Relaxed crystal structures

Ga4SnAs2Se (I-42m), relaxed in r2SCAN+rVV10:
{"group": "I-42m", "cell": {"a": 5.782, "c": 11.703}, "sites": [["Ga", "8i", 0.2487, 0.2487, 0.3689], ["Sn", "2a", 0, 0, 0], ["As", "4d", 0, 0.5, 0.25], ["Se", "2b", 0, 0, 0.5]]}
